Relaxed structures from a DFT study of an O vacancy near the interface of amorphous HfO2 on amorphous InGaZnO4

They can include metastable forms and reference structures, such as a clean host or a free molecule. Learned potentials proposed many of the starting structures, and made any amorphous part.

A periodic cell (Ga40Hf80In40O319Zn40, charge +2), relaxed in HSE06:
519
Lattice="11 11 0 -11 11 0 0 0 26.3517" pbc="T T T"
O -4.938 8.42 0.111
O 6.05 8.426 0.112
O -3.097 12.086 0.075
O 7.922 12.066 0.056
In -9.281 9.329 0.247
In 1.704 9.338 0.252
O 4.367 5.724 0.425
O 4.368 16.724 0.409
O -5.791 11.089 0.497
O 5.184 11.104 0.49
Ga 0.863 4.32 0.717
O -7.562 8.293 0.651
O 3.418 8.289 0.658
Ga 0.852 15.325 0.72
In -1.4 2.093 0.913
O -0.598 5.602 0.879
In -1.417 13.106 0.92
O -0.608 16.608 0.859
Zn -5.777 13.024 0.996
Zn 5.214 13.036 1.009
O 0.192 7.964 1.141
O 0.188 18.965 1.141
Zn -4.045 7.423 1.54
O -3.33 9.807 1.53
O 7.684 9.775 1.511
Zn 6.958 7.494 1.588
O -3.818 5.384 1.659
O -3.814 16.428 1.65
In -6.129 9.557 1.819
In 4.828 9.566 1.806
In -1.311 9.472 1.875
O -10.237 10.278 1.884
O 0.719 10.294 1.883
In -9.099 12.027 1.913
In 1.881 12.038 1.924
In -1.287 20.511 1.888
O 0.76 2.817 1.984
O 1.837 5.343 2.008
Zn 7.267 11.586 2.046
O 0.734 13.823 1.992
O 1.836 16.363 1.982
Zn -3.746 11.59 2.12
In 3.616 17.618 2.13
Ga -2.003 5.483 2.201
In 3.612 6.61 2.155
O -7.353 13.155 2.227
O 3.634 13.166 2.226
Ga -1.993 16.514 2.181
O -2.256 7.416 2.321
O -2.249 18.426 2.344
O -4.443 13.416 2.412
O 6.595 13.398 2.384
Ga 0.645 6.755 2.479
Ga 0.65 17.768 2.49
O -1.756 3.649 2.606
O -1.762 14.692 2.61
O -5.658 7.72 2.748
O 9.258 11.863 2.674
O 5.315 7.736 2.776
O -7.762 10.442 2.821
O 3.194 10.449 2.826
O -1.807 11.956 2.754
Zn -4.852 15.24 2.806
Zn 2.973 3.792 2.927
Zn 2.96 14.809 2.903
Zn 6.191 15.192 2.905
O 1.984 7.816 3.13
O 2.007 18.81 3.131
O 5.851 10.82 3.384
O 4.517 4.918 3.496
O -5.13 10.814 3.492
O 4.523 15.942 3.49
O -0.543 5.909 3.636
Ga -9.301 9.607 3.586
Ga 1.638 9.614 3.573
O -0.544 16.92 3.637
Zn -6.743 11.932 3.712
Zn 4.252 11.931 3.707
In 0.105 3.834 3.771
Zn 8.172 13.425 3.827
Zn -2.848 13.497 3.797
In 0.084 14.836 3.8
O -0.776 9.268 3.943
O -0.745 20.252 3.95
O -9.773 11.577 4.111
O 1.183 11.578 4.127
O -3.343 5.902 4.514
In -1.94 7.561 4.523
In -1.945 18.559 4.531
O 1.993 3.959 4.619
In -0.852 11.34 4.618
In 10.192 11.322 4.591
O 1.981 15.017 4.576
O -3.413 16.934 4.591
In -5.227 7.032 4.662
In 5.731 7.083 4.716
Ga 6.824 10.321 4.833
O 3.642 6.772 5.04
O 7.209 8.576 4.983
Ga -4.218 10.277 4.969
O 6.79 14.206 5.035
O -3.808 8.532 5.062
O -4.139 14.158 5.118
O 3.703 17.858 5.067
O -0.83 2.63 5.152
O 8.177 11.592 5.234
O -0.82 13.623 5.207
O 2.03 9.412 5.439
O -2.837 11.495 5.369
O -7.228 12.668 5.437
O 3.73 12.684 5.401
O -8.884 9.437 5.45
In 3.587 4.777 5.629
In 3.603 15.835 5.56
Ga -3.738 4.742 5.894
Ga -3.786 15.743 5.939
Zn -5.508 13.081 6.029
In -8.985 11.589 6.09
In 2.002 11.608 6.089
Zn 5.431 13.122 6.059
Ga -7.995 8.035 6.235
Ga 2.989 8.024 6.156
O -5.36 5.535 6.316
O 5.966 11.056 6.311
O -5.442 16.478 6.38
O -1.127 7.487 6.476
O -0.094 10.712 6.536
O -5.03 10.996 6.516
O -1.142 18.468 6.478
O -0.036 21.701 6.502
O 4.73 8.457 6.747
Zn 0.354 8.778 6.741
Zn 0.334 19.759 6.75
Ga -0.405 3.042 6.891
O -6.32 8.486 6.977
Ga -0.404 14.016 6.954
Ga -3.253 11.917 7.147
Ga 7.721 11.928 7.064
O 0.083 4.74 7.415
O -2.633 4.808 7.369
O 1.791 7.445 7.405
O 0.009 15.73 7.445
O 1.738 18.417 7.397
O 0.986 1.929 7.534
Ga 4.869 10.136 7.469
O -2.723 15.855 7.45
Ga -1.251 6.052 7.569
O 0.968 12.891 7.611
O 3.236 15.482 7.561
Ga -1.3 17.065 7.606
O -1.806 2.131 7.74
O 3.168 4.358 7.716
Zn -5.436 6.904 7.712
Zn 5.586 6.955 7.703
Ga -6.215 10.162 7.655
O 3.126 10.709 7.691
O -4.514 13.229 7.734
O 6.476 13.209 7.703
O -7.944 10.781 7.799
O -1.829 13.124 7.822
Zn 1.693 5.682 8.146
O 8.457 10.572 8.066
Zn 1.681 16.581 8.074
O -2.632 10.615 8.311
In 10.383 11.392 8.412
In -0.599 11.357 8.477
O -3.744 7.11 8.639
O 7.2 7.278 8.687
Zn 2.105 2.822 8.779
In -3.174 3.403 8.926
O 0.6 9.517 8.857
O 0.555 20.554 8.892
O 5.747 10.413 9.028
In -3.225 14.426 8.981
O 4.528 6.467 9.247
Ga 2.379 10.008 9.248
Zn 2.013 13.25 9.159
Ga 4.194 15.477 9.214
O -0.716 6.63 9.312
In -3.213 8.941 9.253
In 7.546 9.197 9.258
Ga -8.692 10.002 9.317
Zn -5.534 12.532 9.287
O 4.53 17.34 9.263
Ga 4.234 4.598 9.36
O -5.568 10.603 9.352
Zn 5.512 12.38 9.438
O -0.789 17.621 9.351
O 3.924 13.654 9.529
O -7.041 13.665 9.62
O -7.451 8.762 9.906
O 3.649 8.936 10.005
O 6.125 15.4 9.99
O -4.902 15.499 10.004
O 2.407 5.487 10.083
Ga -0.012 8.26 10.071
O 2.332 16.361 10.077
Ga -0.143 19.288 10.064
O 2.131 11.462 10.283
O 7.193 12.92 10.289
O -0.932 11.909 10.426
O 10.088 11.886 10.383
O -4.042 12.918 10.441
In -4.668 6.469 10.544
Ga 3.097 18.035 10.512
O 1.374 2.916 10.63
O -1.954 3.928 10.592
In 6.35 6.633 10.559
Ga 3.205 7.188 10.561
O -1.631 8.923 10.633
O -8.727 11.234 10.633
O -1.757 19.994 10.595
O -2.09 14.917 10.681
Ga -1.384 5.66 10.765
Ga -1.411 16.645 10.81
O -4.497 8.616 10.884
Ga -6.071 9.562 10.86
O 1.361 13.735 10.951
O 1.452 7.9 11.107
O 6.479 8.79 11.074
Ga 4.924 9.86 11.113
O 1.35 18.873 11.077
O 5.032 11.686 11.296
In 8.328 11.644 11.38
In -2.695 11.666 11.371
In -7.898 12.971 11.447
Zn -10.439 11.413 11.527
Ga 1.672 4.492 11.559
O -2.811 6.416 11.606
Zn 0.644 11.593 11.57
In 3.377 12.853 11.568
Ga 1.693 15.389 11.638
O -2.832 17.427 11.639
Zn 6.768 14.313 11.706
Zn -4.165 14.419 11.764
O 0.002 5.257 11.892
O 4.573 6.746 11.864
O -6.507 6.791 11.85
O -0.032 16.143 11.905
O 3.476 4.005 12.038
O 3.496 14.95 12.118
In -1.121 3.217 12.473
In -1.11 14.215 12.526
In -2.273 8.441 12.6
O -6.363 9.893 12.619
O 0.264 9.912 12.563
In -2.355 19.466 12.568
O 0.103 20.836 12.571
O 4.262 9.422 12.794
Ga 4.449 5.247 12.897
O -3.023 13.151 12.914
O 7.974 13.17 12.891
Ga 4.45 16.274 12.874
Ga 1.103 8.32 12.989
O -3.035 10.458 12.962
O 8.055 10.512 13.033
Ga 1.02 19.276 12.952
O -0.11 1.54 13.1
O 6.17 15.553 13.101
O -0.172 12.546 13.206
O -4.824 15.555 13.169
O 2.672 12.02 13.325
O -8.154 12.159 13.3
O -0.548 7.472 13.401
O 2.011 17.665 13.432
O -0.613 18.414 13.384
O 1.191 3.881 13.501
O 2.049 6.68 13.458
Zn 5.578 8.311 13.52
Zn -5.293 8.567 13.49
O 1.189 14.898 13.594
Zn -3.25 5.797 13.673
O -3.715 7.664 13.796
O 7.274 7.668 13.845
Zn -3.219 16.827 13.755
O -1.579 4.606 13.964
Zn -0.6 10.723 14.011
Zn 10.308 10.756 13.994
O -1.6 15.592 14.018
Hf 0.265 5.699 14.126
Zn -7.639 10.373 14.061
Zn 3.319 10.333 14.167
Hf 0.243 16.694 14.156
Hf 1.499 2.125 14.456
Hf 1.482 13.12 14.487
Hf -3.543 11.961 14.633
Hf 7.447 11.972 14.64
O 1.96 19.916 14.581
O 4.264 5.513 14.721
O 1.884 8.859 14.736
O 4.278 16.546 14.705
O -5.301 13.265 15.083
O 5.689 13.267 15.075
O -6.264 8.307 15.19
Hf 3.027 18.17 15.211
Hf 3.015 7.14 15.281
O 4.74 8.213 15.335
O -1.984 10.885 15.346
O 9.001 10.916 15.403
Hf -5.316 15.242 15.41
Hf 5.672 15.246 15.392
O -10.289 11.335 15.459
O 0.714 11.313 15.525
O -3.643 5.194 15.611
O -4.88 10.827 15.707
O 6.119 10.836 15.73
O -2.531 13.345 15.73
O 8.482 13.375 15.702
O -3.637 16.195 15.679
O 1.669 5.646 15.822
O -8.078 13.651 15.833
O 1.671 16.709 15.809
O 0.153 2.815 15.886
O -0.774 6.014 15.89
O 2.922 13.641 15.852
O 0.138 13.782 15.944
O -0.782 17.001 15.931
O -7.63 10.773 15.989
O 3.381 10.752 16.067
Hf -1.814 4.293 16.172
Hf -1.8 15.263 16.217
Hf -6.45 12.278 16.52
Hf 4.561 12.271 16.537
Hf -0.947 1.196 16.573
Hf -0.966 12.158 16.577
Hf 1.337 9.728 16.737
Hf -9.639 9.765 16.687
Hf -5.149 9.034 16.754
Hf 5.869 9.04 16.793
O 7.539 8.041 16.933
O -3.472 8.056 16.928
O 2.414 7.853 17.136
O -0.178 8.258 17.129
O 2.439 18.916 17.059
O -0.15 19.276 17.096
O -5.595 15.288 17.341
O 5.423 15.287 17.326
Hf 0.603 6.404 17.433
Hf 0.626 17.422 17.435
Hf 1.789 3.373 17.463
Hf 1.793 14.35 17.496
O -0.114 4.333 17.636
O -0.088 15.335 17.658
O -5.916 7.403 17.83
O -0.487 10.601 17.807
O 10.536 10.622 17.778
O -2.69 4.645 17.932
O 5.119 7.415 17.92
O -5.132 12.469 18.036
O 5.887 12.477 18.046
O -2.676 15.614 17.972
Hf -1.939 8.758 18.138
Hf -1.923 19.756 18.116
Hf -4.24 6.116 18.157
O -7.508 13.296 18.248
Hf -4.227 17.112 18.168
O -1.656 1.975 18.284
O -8.701 10.29 18.312
O -1.63 12.972 18.297
O 3.506 13.281 18.262
O 2.283 10.259 18.361
O 2.108 5.157 18.543
O -5.867 9.913 18.491
O 5.13 9.927 18.526
O 7.992 10.394 18.535
O 2.128 16.161 18.537
O 1.051 1.981 18.609
O -3.01 10.411 18.551
O 1.07 12.98 18.67
Hf -7.435 8.511 18.994
Hf 3.571 8.503 19.029
O -2.868 7.201 19.204
Hf -5.762 14.213 19.154
Hf 5.248 14.219 19.157
O -2.842 18.194 19.201
Hf -1.16 3.763 19.29
O -0.399 6.148 19.305
Hf -1.142 14.761 19.308
O -0.393 17.142 19.311
Hf -1.299 11.399 19.648
Hf 9.705 11.395 19.625
O 1.685 18.779 19.64
O -5.157 5.309 19.689
O 1.691 7.779 19.696
Hf -4.662 11.255 19.742
Hf 6.34 11.253 19.744
Hf 2.592 11.842 19.692
Hf -8.427 11.857 19.671
O -5.136 16.289 19.705
O -0.982 20.018 19.935
O -0.996 8.992 19.962
O -4.145 13.496 20.173
O 6.865 13.525 20.181
Hf 1.385 5.775 20.365
O -6.43 12.274 20.359
O 4.59 12.277 20.373
Hf 1.394 16.774 20.359
O -2.357 4.772 20.509
O -2.34 15.758 20.539
O -6.718 7.602 20.628
O -7.987 9.926 20.585
O 3.027 9.927 20.621
O -10.438 11.177 20.592
O 0.555 11.169 20.618
O -1.257 2.179 20.722
O 0.422 4.04 20.709
O 4.284 7.595 20.665
O -1.255 13.182 20.745
O 0.448 15.038 20.719
O -6.806 14.829 20.791
O 4.197 14.829 20.79
Hf -1.734 6.672 20.904
O -2.872 11.166 20.917
O 8.134 11.16 20.901
Hf -1.727 17.663 20.911
Hf 0.818 9.126 21.038
Hf 0.823 20.131 21.012
O -4.995 9.925 21.429
O 6.012 9.925 21.442
O -8.715 13.013 21.371
O 2.302 12.996 21.39
Hf 4.682 5.72 21.595
Hf 4.679 16.728 21.584
O 0.168 7.027 21.737
Hf -3.471 14.553 21.742
O 0.181 18.038 21.721
Hf -3.452 3.573 21.75
Hf 0.395 2.24 21.868
O -3.055 7.827 21.87
Hf 0.411 13.229 21.873
O -3.057 18.824 21.86
O 2.554 5.927 21.974
O 2.56 16.943 21.967
Hf -6.799 9.231 22.235
O -4.486 5.227 22.277
Hf 4.207 9.236 22.259
Hf -6.864 13.333 22.317
Hf 4.151 13.337 22.325
O -4.48 16.219 22.288
Hf -3.084 9.776 22.392
Hf 7.923 9.773 22.375
O 2.094 8.686 22.602
O -0.919 9.558 22.576
O 2.098 19.694 22.58
O -0.901 20.556 22.558
O -2.054 5.6 22.837
O -6.95 11.23 22.838
O 4.066 11.237 22.852
O -4.828 13.431 22.89
O 6.191 13.441 22.895
O -2.04 16.631 22.852
O -5.908 7.395 23.071
O 5.097 7.398 23.091
O -2.23 2.863 23.205
O 4.154 4.284 23.208
O -2.264 13.881 23.221
O 4.154 15.286 23.204
O 0.618 0.82 23.447
Hf 1.548 6.957 23.435
Hf 1.547 17.971 23.431
O 0.43 3.393 23.523
O 0.612 11.813 23.461
O 0.419 14.385 23.526
Hf -3.739 6.731 23.56
Hf -3.739 17.734 23.558
O -2.482 11.116 24.026
O 8.531 11.116 24.002
O -3.75 8.777 24.111
O 7.264 8.775 24.102
Hf -1.296 4.409 24.319
O -7.737 13.112 24.297
O 3.263 13.12 24.306
Hf -1.295 15.412 24.32
Hf -0.594 10.411 24.376
Hf -0.579 21.408 24.359
O -7.014 9.274 24.485
O 3.982 9.28 24.501
Hf 7.374 12.966 24.542
O 0.108 6.018 24.575
O -4.872 11.327 24.599
O 6.138 11.318 24.598
Hf -3.656 12.992 24.565
O 0.108 17.025 24.568
O 2.965 6.346 24.691
O 2.964 17.352 24.683
O -5.095 5.872 24.883
O 0.626 8.633 24.9
Hf -6.864 11.239 24.866
Hf 4.141 11.249 24.88
O -5.106 16.867 24.883
O 0.643 19.633 24.89
Hf 1.211 2.062 24.994
Hf 1.204 13.058 25.007
Hf 3.989 4.36 25.17
O -2.482 6.378 25.23
Hf 3.973 15.355 25.166
O -2.493 17.387 25.243
Hf -6.409 7.434 25.29
Hf 4.584 7.436 25.301
O -2.796 3.629 25.504
O -2.785 14.639 25.53
Hf -0.824 7.267 25.846
Hf -3.709 10.037 25.794
Hf 7.304 10.019 25.78
O -5.455 14.097 25.759
O 5.526 14.105 25.771
Hf -0.822 18.275 25.841
O -0.168 0.78 25.92
O -0.279 3.319 25.93
O -1.689 9.239 25.898
O -0.186 11.785 25.936
O -0.282 14.319 25.932
O -1.675 20.244 25.874
O 2.245 3.696 26.001
O 2.235 14.694 26.006
O -8.597 11.375 26.132
O 2.388 11.38 26.137
Zn -4.202 4.762 26.221
Zn -4.163 15.814 26.208
